Relaxed structures: Pnma Sb2S3(100) on F-43m AlSb(110)

2 cells of Sb2S3(100) on 3 of AlSb(110), with [010] along [1-1-2]; the film is strained by −1.7% and −4.8% in the plane and +3.5% along its normal. The learned potential PET-MAD placed the film on the substrate, for up to three pairs of terminations. DFT then relaxed up to 6 Å on each side of the interface, with the rest of the substrate held and the rest of the film rigid, and the same atoms of each slab alone.

The interface (33 Al, 48 S and 65 Sb atoms), relaxed in r2SCAN+rVV10:
146
Lattice="4.3594 6.1652 0 -8.7189 6.1652 0 0 0 60.48" pbc="T T F"
Sb -2.184 1.735 6.726
Sb -6.543 7.9 6.726
Sb -2.184 7.9 6.726
Al -0.007 0.486 7.536
Al -4.366 6.652 7.536
Al -0.007 6.652 7.536
Al -2.177 3.056 9.053
Al -6.537 9.221 9.053
Al -2.177 9.221 9.053
Sb -4.357 4.606 9.192
Sb 0.002 4.606 9.192
Sb -4.357 10.772 9.192
Sb -2.178 1.57 11.306
Sb -6.538 7.736 11.306
Sb -2.178 7.736 11.306
Al -0.001 0.021 11.351
Al -4.36 6.186 11.351
Al -0.001 6.186 11.351
Al -2.18 3.083 13.509
Al 2.18 3.083 13.509
Sb -4.359 4.624 13.509
Sb 0 4.624 13.509
Al -2.18 9.248 13.509
Sb -4.359 10.789 13.509
Al 0 0 15.688
Sb -2.18 1.541 15.688
Al -4.359 6.165 15.688
Al 0 6.165 15.688
Sb -6.539 7.707 15.688
Sb -2.18 7.707 15.688
Al -2.18 3.083 17.868
Al 2.18 3.083 17.868
Sb -4.359 4.624 17.868
Sb 0 4.624 17.868
Al -2.18 9.248 17.868
Sb -4.359 10.789 17.868
Al 0 0 20.048
Sb -2.18 1.541 20.048
Al -4.359 6.165 20.048
Al 0 6.165 20.048
Sb -6.539 7.707 20.048
Sb -2.18 7.707 20.048
Al -2.18 3.083 22.227
Al 2.18 3.083 22.227
Sb -4.359 4.624 22.227
Sb 0 4.624 22.227
Al -2.18 9.248 22.227
Sb -4.359 10.789 22.227
Sb -2.189 7.624 24.309
Al 0.026 0.045 24.384
Sb -2.171 1.546 24.41
Al -4.371 6.102 24.435
Al 0.021 6.141 24.437
Sb -6.5 7.734 24.425
Al -2.24 9.249 26.371
Al 2.205 3.269 26.493
Sb -4.331 4.421 26.542
Sb -4.296 10.881 26.581
Al -2.084 2.893 26.719
Sb -0.042 4.657 26.667
Sb -2.21 7.397 28.267
Al -4.609 6.18 28.478
Sb -6.523 7.98 28.676
Al -8.553 6.253 28.785
Al 0.168 6.248 28.874
Sb -2.005 1.596 29.035
S -2.702 8.616 30.354
S -5.026 5.544 30.707
S -0.579 5.447 30.902
Sb -3.174 11.158 31.137
Sb -5.35 8.032 31.513
S 0.734 8.675 31.7
Sb -1.261 7.384 32.293
S -7.538 7.214 32.668
S 2.916 4.469 32.894
Sb -3.549 4.513 33.145
Sb 0.441 4.029 33.663
Sb 2.447 7.223 33.847
S -4.246 7.447 34.017
S -5.758 4.105 34.062
S 0.161 6.38 34.555
Sb -6.3 6.458 34.856
S -2.105 3.34 34.963
Sb -4.966 10.127 35.239
S 1.439 3.213 35.781
S 3.489 6.397 35.907
S -3.998 5.045 36.997
S -1.818 8.128 36.997
Sb -1.501 5.605 37.679
Sb 0.679 8.688 37.679
S -5.115 8.138 37.957
S -2.935 11.221 37.957
S -1.191 3.066 38.917
S 0.988 6.148 38.917
Sb -5.176 5.87 39.117
Sb -2.996 8.953 39.117
Sb 1.672 3.371 39.741
Sb 3.852 6.453 39.741
S -2.335 6.186 39.95
S -0.155 9.268 39.95
S -7.122 7.282 40.916
S -4.942 10.365 40.916
Sb -2.02 3.632 41.196
Sb 0.159 6.715 41.196
S 0.481 4.196 41.861
S 2.66 7.279 41.861
S -4.965 5.742 42.923
S -2.785 8.824 42.923
Sb -5.287 8.259 43.6
Sb -3.107 11.342 43.6
S -1.668 5.723 43.88
S 0.511 8.805 43.88
S 0.943 1.555 44.84
S 3.122 4.637 44.84
Sb -3.785 4.908 45.039
Sb -1.606 7.99 45.039
Sb 0.27 4.332 45.674
Sb 2.45 7.415 45.674
S -4.457 7.683 45.874
S -2.277 10.765 45.874
S -1.837 3.506 46.841
S 0.343 6.589 46.841
Sb -6.959 7.144 47.116
Sb -4.78 10.226 47.116
S 1.449 3.504 47.801
S 3.629 6.587 47.801
S -3.995 5.027 48.815
S -1.815 8.11 48.815
Sb -1.474 5.547 49.529
Sb 0.706 8.63 49.529
S -5.158 8.17 49.847
S -2.978 11.252 49.847
S -1.196 3.049 50.771
S 0.984 6.132 50.771
Sb -5.13 5.834 50.913
Sb -2.95 8.917 50.913
S -2.362 6.192 51.745
S -0.182 9.275 51.745
Sb 1.805 3.247 51.807
Sb 3.985 6.329 51.807
Sb -1.997 3.619 53.026
Sb 0.183 6.701 53.026
S -7.054 7.198 53
S -4.875 10.28 53
S 0.411 4.233 53.806
S 2.591 7.316 53.806

The strained slab of Pnma Sb2S3(100) alone (48 S and 32 Sb atoms), relaxed in r2SCAN+rVV10:
80
Lattice="4.3594 6.1652 0 -8.7189 6.1652 0 0 0 35.84" pbc="T T F"
S -5.007 5.75 6.494
S -2.827 8.833 6.494
S -1.566 5.629 7.31
Sb -5.237 8.224 7.289
S 0.614 8.712 7.31
Sb -3.057 11.307 7.289
Sb -3.627 4.774 8.483
Sb -1.447 7.857 8.483
S 0.949 1.538 8.578
S 3.129 4.621 8.578
Sb 0.328 4.29 9.418
Sb 2.508 7.373 9.418
S -4.425 7.649 9.527
S -2.245 10.732 9.527
S -1.866 3.529 10.487
S 0.314 6.612 10.487
Sb -6.89 7.072 10.796
Sb -4.71 10.155 10.796
S 1.482 3.471 11.503
S 3.661 6.554 11.503
S -3.973 5.028 12.518
S -1.793 8.111 12.518
Sb -1.475 5.588 13.2
Sb 0.705 8.671 13.2
S -5.09 8.121 13.477
S -2.91 11.204 13.477
S -1.166 3.049 14.438
S 1.014 6.131 14.438
Sb -5.151 5.853 14.637
Sb -2.971 8.936 14.637
Sb 1.698 3.354 15.262
Sb 3.877 6.436 15.262
S -2.309 6.169 15.47
S -0.13 9.251 15.47
S -7.097 7.265 16.436
S -4.917 10.348 16.436
Sb -1.995 3.615 16.717
Sb 0.185 6.698 16.717
S 0.506 4.179 17.382
S 2.686 7.262 17.382
S -4.939 5.725 18.444
S -2.76 8.807 18.444
Sb -5.261 8.242 19.121
Sb -3.081 11.325 19.121
S -1.643 5.706 19.401
S 0.537 8.789 19.401
S 0.968 1.538 20.36
S 3.148 4.62 20.36
Sb -3.76 4.891 20.56
Sb -1.58 7.973 20.56
Sb 0.296 4.315 21.194
Sb 2.475 7.398 21.194
S -4.431 7.666 21.394
S -2.251 10.748 21.394
S -1.812 3.489 22.362
S 0.368 6.572 22.362
Sb -6.934 7.127 22.636
Sb -4.754 10.21 22.636
S 1.475 3.487 23.321
S 3.654 6.57 23.321
S -3.969 5.01 24.336
S -1.79 8.093 24.336
Sb -1.449 5.53 25.049
Sb 0.731 8.613 25.049
S -5.132 8.153 25.367
S -2.953 11.235 25.367
S -1.17 3.032 26.291
S 1.01 6.115 26.291
Sb -5.105 5.817 26.433
Sb -2.925 8.9 26.433
Sb 1.831 3.23 27.328
S -2.336 6.175 27.266
Sb 4.01 6.312 27.328
S -0.157 9.258 27.266
Sb -1.972 3.602 28.547
Sb 0.208 6.684 28.547
S -7.029 7.181 28.521
S -4.849 10.263 28.521
S 0.436 4.216 29.327
S 2.616 7.299 29.327
